Relaxed surfaces of Bi4Cu4Se9 (Pnma)

Miller indices refer to the conventional cell with roughly a = 33.0 Å, b = 4.1 Å, c = 12.3 Å. A slab's termination, or an adsorbate's site, needn't be the most stable one. Unless it was free, the lattice is the bulk crystal's, which may come from another functional.

A (001) slab (32 Bi, 32 Cu and 72 Se atoms), relaxed in r2SCAN+rVV10:
136
Lattice="4.0801 0 0 0 32.6036 0 0 0 38.7461" pbc="T T F"
Se 1.02 24.823 6.226
Cu 1.02 23.496 8.031
Cu 1.02 26.224 7.986
Se 1.02 29.913 8.267
Se 3.06 5.133 8.368
Se 1.02 11.617 8.396
Se 1.02 15.166 8.49
Bi 1.02 3.059 8.725
Se 3.06 0.825 8.818
Bi 3.06 17.061 8.939
Se 3.06 23.024 8.926
Se 3.06 26.732 9.139
Cu 1.02 32.09 9.108
Se 1.02 19.393 9.248
Cu 3.06 20.768 9.409
Bi 1.02 9.385 9.817
Bi 3.06 13.141 9.93
Bi 3.06 29.274 10.083
Se 3.06 6.456 10.373
Bi 1.02 25.492 11.266
Se 1.02 3.405 11.406
Se 3.06 10.537 11.432
Cu 1.02 6.114 11.568
Bi 3.06 1.011 11.744
Se 3.06 16.992 11.677
Se 3.06 21.411 11.837
Se 1.02 31.695 11.759
Se 1.02 13.503 11.998
Bi 1.02 19.49 12.047
Cu 3.06 4.635 12.068
Se 1.02 28.034 12.115
Cu 1.02 15.862 12.424
Cu 1.02 9.864 12.623
Se 3.06 24.876 13.152
Se 1.02 7.63 13.37
Cu 3.06 22.614 13.949
Cu 3.06 16.719 14.306
Se 3.06 4.643 14.432
Se 1.02 11.281 14.535
Cu 1.02 28.068 14.466
Bi 3.06 13.371 14.577
Se 3.06 19.04 14.59
Se 3.06 1.061 14.676
Bi 1.02 31.707 14.778
Se 1.02 15.582 14.936
Cu 3.06 26.47 14.877
Se 3.06 29.398 15.162
Bi 3.06 7.194 15.316
Se 1.02 22.272 15.254
Se 1.02 26.249 16.08
Bi 1.02 3.459 16.287
Bi 1.02 19.779 16.444
Se 1.02 9.896 16.542
Se 1.02 6.012 17.371
Se 3.06 13.065 17.403
Bi 3.06 23.504 17.36
Cu 3.06 10.215 17.736
Se 1.02 31.978 17.691
Bi 1.02 15.348 17.901
Bi 3.06 29.672 17.924
Se 3.06 17.315 17.951
Cu 1.02 11.799 18.097
Se 1.02 27.613 18.115
Se 3.06 2.808 18.168
Se 3.06 20.957 18.281
Cu 3.06 0.45 18.524
Cu 3.06 6.378 18.669
Se 1.02 23.994 19.277
Se 3.06 8.61 19.469
Cu 1.02 26.225 20.077
Cu 1.02 32.154 20.222
Se 1.02 11.647 20.465
Se 3.06 4.991 20.632
Cu 3.06 20.805 20.649
Se 1.02 29.796 20.578
Bi 1.02 2.931 20.822
Se 1.02 15.289 20.795
Bi 3.06 17.255 20.845
Cu 1.02 22.388 21.011
Se 3.06 0.625 21.055
Se 1.02 19.539 21.343
Bi 1.02 9.099 21.386
Se 3.06 26.592 21.375
Se 3.06 22.708 22.204
Bi 3.06 12.825 22.302
Bi 3.06 29.144 22.459
Se 3.06 6.354 22.666
Bi 1.02 25.41 23.43
Se 3.06 10.331 23.492
Se 1.02 3.205 23.584
Se 3.06 17.022 23.81
Cu 1.02 6.133 23.87
Bi 3.06 0.897 23.968
Se 1.02 31.543 24.071
Se 1.02 13.564 24.156
Bi 1.02 19.233 24.169
Se 3.06 21.323 24.211
Cu 3.06 4.536 24.28
Se 1.02 27.96 24.314
Cu 1.02 15.884 24.44
Cu 1.02 9.99 24.797
Se 3.06 24.973 25.377
Se 1.02 7.727 25.594
Cu 3.06 22.74 26.123
Cu 3.06 16.742 26.322
Se 3.06 4.57 26.631
Bi 3.06 13.114 26.699
Se 3.06 19.1 26.748
Cu 1.02 27.969 26.679
Se 1.02 11.192 26.909
Se 3.06 0.909 26.987
Bi 1.02 31.593 27.002
Se 1.02 15.611 27.069
Cu 3.06 26.49 27.178
Se 1.02 22.066 27.314
Se 3.06 29.199 27.34
Bi 3.06 7.112 27.48
Se 1.02 26.148 28.373
Bi 1.02 3.33 28.663
Bi 1.02 19.463 28.816
Bi 3.06 23.218 28.929
Cu 1.02 11.835 29.338
Se 3.06 13.211 29.498
Cu 3.06 0.513 29.638
Se 1.02 5.871 29.607
Se 1.02 9.579 29.82
Bi 1.02 15.542 29.807
Se 1.02 31.779 29.928
Bi 3.06 29.545 30.021
Se 3.06 17.438 30.256
Se 3.06 20.987 30.35
Se 1.02 27.47 30.378
Se 3.06 2.69 30.479
Cu 3.06 9.108 30.715
Cu 3.06 6.38 30.76
Se 3.06 7.781 32.52
